Relaxed structures: Fm-3m Al(111) on P-3m1 SnS2(0001)

12 cells of Al(111) on 7 of SnS2(0001), with [11-2] along [5-4-10]; the film is strained by −0.5% and −0.5% in the plane and +0.6% along its normal. The learned potential PET-MAD placed the film on the substrate, for up to three pairs of terminations. DFT then relaxed up to 6 Å on each side of the interface, with the rest of the substrate held and the rest of the film rigid, and the same atoms of each slab alone.

The interface (Al72S56Sn28), relaxed in r2SCAN+rVV10:
156
Lattice="-1.832 9.5192 0 -7.3279 -6.3461 0 0 0 50.4" pbc="T T F"
S -7.326 -2.113 7.377
S -3.662 -2.113 7.377
S -5.494 1.06 7.377
S -1.83 1.06 7.377
S -7.326 4.234 7.377
S -3.662 4.234 7.377
S -1.83 7.407 7.377
Sn -7.326 -6.343 8.842
Sn -5.494 -3.17 8.842
Sn -7.326 0.003 8.842
Sn -3.662 0.003 8.842
Sn -5.494 3.176 8.842
Sn -1.83 3.176 8.842
Sn -3.662 6.349 8.842
S -7.328 -4.228 10.305
S -5.496 -1.055 10.305
S -1.832 -1.055 10.305
S -7.328 2.118 10.305
S -3.664 2.118 10.305
S -5.496 5.292 10.305
S -1.832 5.292 10.305
S -7.328 -2.115 13.302
S -3.664 -2.115 13.302
S -5.496 1.058 13.302
S -1.832 1.058 13.302
S -7.328 4.231 13.302
S -3.664 4.231 13.302
S -1.832 7.404 13.302
Sn -5.496 -3.173 14.766
Sn -7.328 0 14.766
Sn -3.664 0 14.766
Sn 0 0 14.766
Sn -5.496 3.173 14.766
Sn -1.832 3.173 14.766
Sn -3.664 6.346 14.766
S -7.328 -4.231 16.229
S -5.496 -1.058 16.229
S -1.832 -1.058 16.229
S -7.328 2.115 16.229
S -3.664 2.115 16.229
S -5.496 5.289 16.229
S -1.832 5.289 16.229
S -7.328 -2.115 19.23
S -3.664 -2.115 19.23
S -5.496 1.058 19.23
S -1.832 1.058 19.23
S -7.328 4.231 19.23
S -3.664 4.231 19.23
S -1.832 7.404 19.23
Sn -5.496 -3.173 20.694
Sn -7.328 0 20.694
Sn -3.664 0 20.694
Sn 0 0 20.694
Sn -5.496 3.173 20.694
Sn -1.832 3.173 20.694
Sn -3.664 6.346 20.694
S -7.328 -4.231 22.157
S -5.496 -1.058 22.157
S -1.832 -1.058 22.157
S -7.328 2.115 22.157
S -3.664 2.115 22.157
S -5.496 5.289 22.157
S -1.832 5.289 22.157
S -3.656 -2.095 24.989
S -3.689 4.193 24.989
S -1.783 7.375 24.979
S -5.482 1.034 25.088
S -7.309 -2.2 25.365
S -1.775 1.081 25.369
S -7.38 4.234 25.364
Sn -3.646 6.334 26.359
Sn -3.705 -0.089 26.567
Sn -7.352 0.061 26.559
Sn -5.403 3.139 26.561
Sn -5.37 -3.14 26.766
Sn -1.929 3.23 26.771
Sn -1.835 9.367 26.769
S -7.327 -4.229 28.68
S -1.939 -1.155 29.735
S -5.385 5.224 29.656
S -1.858 5.432 29.701
S -5.322 -0.9 29.785
S -7.286 1.903 29.776
S -3.853 2.2 29.778
Al -3.692 6.318 30.796
Al -7.329 -4.219 30.853
Al -5.486 1.072 30.979
Al -3.626 -1.055 31.396
Al -8.262 0.506 31.362
Al -4.602 3.743 31.353
Al -4.683 -3.715 31.561
Al -6.436 -1.728 31.576
Al -0.877 -0.407 31.618
Al -2.597 1.654 31.586
Al -7.446 3.29 31.563
Al -1.749 4.162 31.597
Al -6.683 0.064 33.636
Al -3.983 0.559 33.645
Al -5.774 2.656 33.628
Al -2.127 -1.572 33.749
Al -4.836 5.336 33.67
Al -2.145 5.88 33.708
Al -4.855 -2.081 33.772
Al -8.513 2.129 33.787
Al -3.06 3.205 33.774
Al -5.79 -4.731 33.855
Al -7.616 -2.633 33.876
Al -1.191 1.093 33.878
Al -6.968 -5.8 36.117
Al -6.052 -3.155 36.117
Al -3.304 -2.627 36.117
Al -7.884 -1.04 36.117
Al -5.136 -0.511 36.117
Al -2.388 0.018 36.117
Al -6.968 1.604 36.117
Al -4.22 2.133 36.117
Al -1.472 2.662 36.117
Al -6.052 4.248 36.117
Al -3.304 4.777 36.117
Al -2.388 7.421 36.117
Al -7.273 -4.213 38.427
Al -4.525 -3.684 38.427
Al -6.357 -1.569 38.427
Al -3.609 -1.04 38.427
Al -0.861 -0.511 38.427
Al -8.189 0.547 38.427
Al -5.441 1.075 38.427
Al -2.693 1.604 38.427
Al -7.273 3.191 38.427
Al -4.525 3.72 38.427
Al -1.777 4.248 38.427
Al -3.609 6.364 38.427
Al -5.743 -4.746 40.732
Al -7.575 -2.631 40.732
Al -4.827 -2.102 40.732
Al -2.079 -1.573 40.732
Al -6.659 0.013 40.732
Al -3.911 0.542 40.732
Al -1.163 1.071 40.732
Al -8.491 2.129 40.732
Al -5.743 2.658 40.732
Al -2.995 3.186 40.732
Al -4.827 5.302 40.732
Al -2.079 5.831 40.732
Al -6.967 -5.81 43.058
Al -6.051 -3.166 43.058
Al -3.303 -2.637 43.058
Al -7.883 -1.051 43.058
Al -5.135 -0.522 43.058
Al -2.387 0.007 43.058
Al -6.967 1.594 43.058
Al -4.219 2.122 43.058
Al -1.471 2.651 43.058
Al -6.051 4.238 43.058
Al -3.303 4.767 43.058
Al -2.387 7.411 43.058

The strained slab of Fm-3m Al(111) alone (Al72), relaxed in r2SCAN+rVV10:
72
Lattice="-1.832 9.5192 0 -7.3279 -6.3461 0 0 0 25.6" pbc="T T F"
Al -7.305 -4.22 6.96
Al -4.557 -3.692 6.96
Al -6.389 -1.576 6.96
Al -3.641 -1.047 6.96
Al -0.893 -0.518 6.96
Al -8.221 0.539 6.96
Al -5.473 1.068 6.96
Al -2.725 1.597 6.96
Al -7.305 3.183 6.96
Al -4.557 3.712 6.96
Al -1.809 4.241 6.96
Al -3.641 6.357 6.96
Al -5.772 -4.751 9.306
Al -7.604 -2.636 9.306
Al -4.856 -2.107 9.306
Al -2.108 -1.578 9.306
Al -6.688 0.008 9.306
Al -3.94 0.537 9.306
Al -1.192 1.066 9.306
Al -8.52 2.124 9.306
Al -5.772 2.653 9.306
Al -3.024 3.181 9.306
Al -4.856 5.297 9.306
Al -2.108 5.826 9.306
Al -7.001 -5.806 11.646
Al -6.085 -3.162 11.646
Al -3.337 -2.633 11.646
Al -7.917 -1.046 11.646
Al -5.169 -0.517 11.646
Al -2.421 0.012 11.646
Al -7.001 1.598 11.646
Al -4.253 2.127 11.646
Al -1.505 2.656 11.646
Al -6.085 4.242 11.646
Al -3.337 4.771 11.646
Al -2.421 7.415 11.646
Al -7.307 -4.219 13.955
Al -4.559 -3.69 13.955
Al -6.391 -1.575 13.955
Al -3.643 -1.046 13.955
Al -0.895 -0.517 13.955
Al -8.223 0.54 13.955
Al -5.475 1.069 13.955
Al -2.727 1.598 13.955
Al -7.307 3.185 13.955
Al -4.559 3.713 13.955
Al -1.811 4.242 13.955
Al -3.643 6.358 13.955
Al -5.777 -4.752 16.261
Al -7.609 -2.637 16.261
Al -4.861 -2.108 16.261
Al -2.113 -1.579 16.261
Al -6.693 0.007 16.261
Al -3.945 0.536 16.261
Al -1.197 1.065 16.261
Al -8.525 2.123 16.261
Al -5.777 2.651 16.261
Al -3.029 3.18 16.261
Al -4.861 5.296 16.261
Al -2.113 5.824 16.261
Al -7.001 -5.816 18.586
Al -6.085 -3.172 18.586
Al -3.337 -2.643 18.586
Al -7.917 -1.057 18.586
Al -5.169 -0.528 18.586
Al -2.421 0.001 18.586
Al -7.001 1.587 18.586
Al -4.253 2.116 18.586
Al -1.505 2.645 18.586
Al -6.085 4.232 18.586
Al -3.337 4.76 18.586
Al -2.421 7.405 18.586
